Relaxed point defects in Ba13Ta16O48 (P-6m2)

Each is one defect in a periodic cell, named by the atoms that it adds and removes. Nearby atoms may have rearranged, and its site needn't be the most stable one. Unless it was free, the lattice is the bulk crystal's, which may come from another functional.

One O vacancy (Ba13O47Ta16, net moment 0.5 μB), relaxed in r2SCAN:
76
Lattice="0 0 -9.6144 -5.9166 -10.2479 0 -5.9166 10.2479 0" pbc="T T T"
Ta -5.922 -3.413 -8.366
Ta -8.875 1.71 -8.36
Ta -2.865 1.654 -8.382
Ta -5.918 6.831 -8.36
Ba -5.867 0.1 -7.524
Ba -3.02 5.031 -7.524
Ba -8.831 5.098 -7.444
O -7.345 -7.645 -7.249
O -5.916 -5.136 -7.23
O -10.291 -2.626 -7.217
O -7.407 -2.556 -7.233
O -4.427 -2.557 -7.23
O -2.969 -0.064 -7.249
O -8.788 -0.022 -7.217
O -7.405 2.558 -7.185
O -10.297 2.658 -7.207
O -5.918 5.134 -7.185
O -7.45 7.588 -7.207
O -4.445 2.567 -7.13
Ta -5.901 -6.858 -6.205
Ta -8.889 -1.7 -6.209
Ta -2.928 -1.709 -6.205
Ta -5.913 3.414 -6.229
O -5.884 -8.281 -4.807
O -7.206 -6.084 -4.807
O -4.622 -6.037 -4.807
Ba -5.922 -3.413 -4.807
O -8.842 -3.206 -4.807
O -2.999 -3.227 -4.807
O -10.122 -0.988 -4.807
O -7.561 -0.987 -4.807
O -4.251 -0.965 -4.807
O -1.687 -1.012 -4.807
Ba -8.914 1.67 -4.807
Ba -2.902 1.675 -4.807
O -5.942 1.93 -4.807
O -7.224 4.171 -4.807
O -4.643 4.18 -4.807
Ba -5.903 6.885 -4.807
Ta -5.901 -6.858 -3.409
Ta -8.889 -1.7 -3.405
Ta -2.928 -1.709 -3.409
Ta -5.913 3.414 -3.386
O -4.445 2.567 -2.485
O -7.345 -7.645 -2.365
O -5.916 -5.136 -2.384
O -10.291 -2.626 -2.397
O -7.407 -2.556 -2.381
O -4.427 -2.557 -2.384
O -2.969 -0.064 -2.365
O -8.788 -0.022 -2.397
O -7.405 2.558 -2.43
O -10.297 2.658 -2.407
O -5.918 5.134 -2.43
O -7.45 7.588 -2.407
Ba -8.831 5.098 -2.17
Ba -5.867 0.1 -2.09
Ba -3.02 5.031 -2.09
Ta -8.875 1.71 -1.254
Ta -5.918 6.831 -1.254
Ta -5.922 -3.413 -1.249
Ta -2.865 1.654 -1.232
Ba -5.911 -7.03 0
O -7.334 -4.24 0
O -4.508 -4.229 0
O -5.912 -1.777 0
Ba -9.103 -1.576 0
Ba -2.784 -1.614 0
O -7.526 0.794 0
O -10.257 0.943 0
O -4.351 0.893 0
O -8.949 3.335 0
O -2.949 3.321 0
O -7.363 6.082 0
O -4.451 6.12 0
O -5.945 8.411 0
